Relaxed crystal structures

BaTeO3 (P21/m), relaxed in r2SCANh:
{"group": "P2_1/m", "cell": {"a": 4.622, "b": 5.931, "c": 7.09, "beta": 106.22}, "sites": [["Ba", "2e", 0.1612, 0.25, 0.3112], ["Te", "2e", 0.4291, 0.25, 0.8507], ["O", "2e", 0.8444, 0.25, 0.8864], ["O", "4f", 0.3223, 0.0133, 0.6727]]}

BaBiO2Cl (Cmcm), relaxed in r2SCANh:
{"group": "Cmcm", "cell": {"a": 5.909, "b": 13.056, "c": 5.694}, "sites": [["Ba", "4c", 0, 0.3816, 0.25], ["Bi", "4c", 0, 0.0755, 0.25], ["Cl", "4c", 0, 0.7464, 0.25], ["O", "8e", 0.2246, 0, 0]]}

BaBiO2F (Cmcm), relaxed in r2SCANh:
{"group": "Cmcm", "cell": {"a": 5.669, "b": 12.584, "c": 5.479}, "sites": [["Ba", "4c", 0, 0.3667, 0.25], ["Bi", "4c", 0, 0.0804, 0.25], ["F", "4c", 0, 0.7392, 0.25], ["O", "8e", 0.2307, 0, 0]]}

BaPb2TeO6 (R3), relaxed in r2SCANh:
{"group": "R3", "cell": {"a": 6.242, "c": 14.151}, "sites": [["Te", "3a", 0, 0, 0], ["Ba", "3a", 0, 0, 0.2506], ["Pb", "3a", 0, 0, 0.5061], ["Pb", "3a", 0, 0, 0.7741], ["O", "9b", 0.2158, 0.2824, 0.0748], ["O", "9b", 0.7931, 0.7325, 0.9128]]}

BaPb2TeO6 (Cm), relaxed in r2SCANh:
{"group": "Im", "cell": {"a": 6.368, "b": 5.912, "c": 8.55, "beta": 84.36}, "sites": [["Te", "2a", 0, 0, 0], ["Pb", "2a", -0.0288, 0, 0.4912], ["Ba", "2a", 0.4896, 0, 0.2545], ["Pb", "2a", 0.4359, 0, 0.7325], ["O", "2a", 0.0774, 0, 0.211], ["O", "2a", 0.9369, 0, 0.7867], ["O", "4b", 0.2173, 0.2258, 0.9397], ["O", "4b", 0.7963, 0.2369, 0.0537]]}

BaPb2WO6 (R3), relaxed in r2SCANh:
{"group": "R3", "cell": {"a": 6.252, "c": 14.298}, "sites": [["W", "3a", 0, 0, 0], ["Ba", "3a", 0, 0, 0.2556], ["Pb", "3a", 0, 0, 0.5121], ["Pb", "3a", 0, 0, 0.7792], ["O", "9b", 0.2098, 0.2844, 0.0625], ["O", "9b", 0.7876, 0.736, 0.9033]]}

BaPb2TeO6 (R-3), relaxed in r2SCANh:
{"group": "R-3", "cell": {"a": 6.462, "c": 13.747}, "sites": [["Te", "3a", 0, 0, 0], ["Ba", "3b", 0, 0, 0.5], ["Pb", "6c", 0, 0, 0.2253], ["O", "18f", 0.2182, 0.2508, 0.0862]]}

BaPb2TeO6 (C2/m), relaxed in r2SCANh:
{"group": "I2/m", "cell": {"a": 6.76, "b": 5.759, "c": 8.819, "beta": 77.79}, "sites": [["Te", "2a", 0, 0, 0], ["Ba", "2c", 0, 0, 0.5], ["Pb", "4i", 0.4401, 0, 0.7281], ["O", "4i", 0.0684, 0, 0.1962], ["O", "8j", 0.2038, 0.2373, 0.9245]]}

BaBi2HfO6 (R3), relaxed in r2SCANh:
{"group": "R3", "cell": {"a": 6.178, "c": 14.513}, "sites": [["Hf", "3a", 0, 0, 0], ["Ba", "3a", 0, 0, 0.2475], ["Bi", "3a", 0, 0, 0.4913], ["Bi", "3a", 0, 0, 0.7852], ["O", "9b", 0.2376, 0.3193, 0.0668], ["O", "9b", 0.7862, 0.7284, 0.8919]]}

BaPb2TeO6 (C2/m), relaxed in r2SCANh:
{"group": "C2/m", "cell": {"a": 9.912, "b": 5.759, "c": 6.76, "beta": 119.59}, "sites": [["Ba", "2a", 0, 0, 0], ["Pb", "4i", 0.2281, 0, 0.6682], ["Te", "2d", 0, 0.5, 0.5], ["O", "4i", 0.3038, 0, 0.2354], ["O", "8j", 0.0755, 0.2627, 0.3716]]}

BaPb2TeO6 (C2/m), relaxed in r2SCANh:
{"group": "C2/m", "cell": {"a": 7.716, "b": 7.829, "c": 5.802, "beta": 111.46}, "sites": [["Ba", "2a", 0, 0, 0], ["Pb", "4h", 0, 0.2686, 0.5], ["Te", "2b", 0, 0.5, 0], ["O", "4i", 0.3725, 0, 0.2425], ["O", "8j", 0.1577, 0.3248, 0.1974]]}

BaBiO2F (P4/nmm), relaxed in r2SCANh:
{"group": "P4/nmm", "origin": 2, "cell": {"a": 4.096, "c": 11.251}, "sites": [["F", "2a", 0.75, 0.25, 0], ["Ba", "2c", 0.25, 0.25, 0.1464], ["O", "4f", 0.75, 0.25, 0.3061], ["Bi", "2c", 0.25, 0.25, 0.6194]]}

BaBiO2F (Pmma), relaxed in r2SCANh:
{"group": "Pmma", "cell": {"a": 5.584, "b": 6.466, "c": 5.742}, "sites": [["Ba", "2e", 0.25, 0, 0.2192], ["Bi", "2f", 0.25, 0.5, 0.8252], ["O", "4g", 0, 0.2985, 0], ["F", "2e", 0.25, 0, 0.6639]]}

Tl2BaHgF6 (R-3), relaxed in r2SCANh:
{"group": "R-3", "cell": {"a": 6.79, "c": 15.445}, "sites": [["Hg", "3a", 0, 0, 0], ["Ba", "3b", 0, 0, 0.5], ["Tl", "6c", 0, 0, 0.2271], ["F", "18f", 0.2272, 0.2807, 0.097]]}

Tl2BaHgF6 (R-3), relaxed in PBEsol:
{"group": "R-3", "cell": {"a": 6.739, "c": 15.635}, "sites": [["Hg", "3a", 0, 0, 0], ["Ba", "3b", 0, 0, 0.5], ["Tl", "6c", 0, 0, 0.2235], ["F", "18f", 0.233, 0.2869, 0.0946]]}

Tl2BaHgF6 (R3), relaxed in PBEsol:
{"group": "R3", "cell": {"a": 6.757, "c": 15.915}, "sites": [["Hg", "3a", 0, 0, 0], ["Ba", "3a", 0, 0, 0.2187], ["Tl", "3a", 0, 0, 0.5069], ["Tl", "3a", 0, 0, 0.7769], ["F", "9b", 0.2326, 0.2799, 0.0955], ["F", "9b", 0.735, 0.736, 0.909]]}
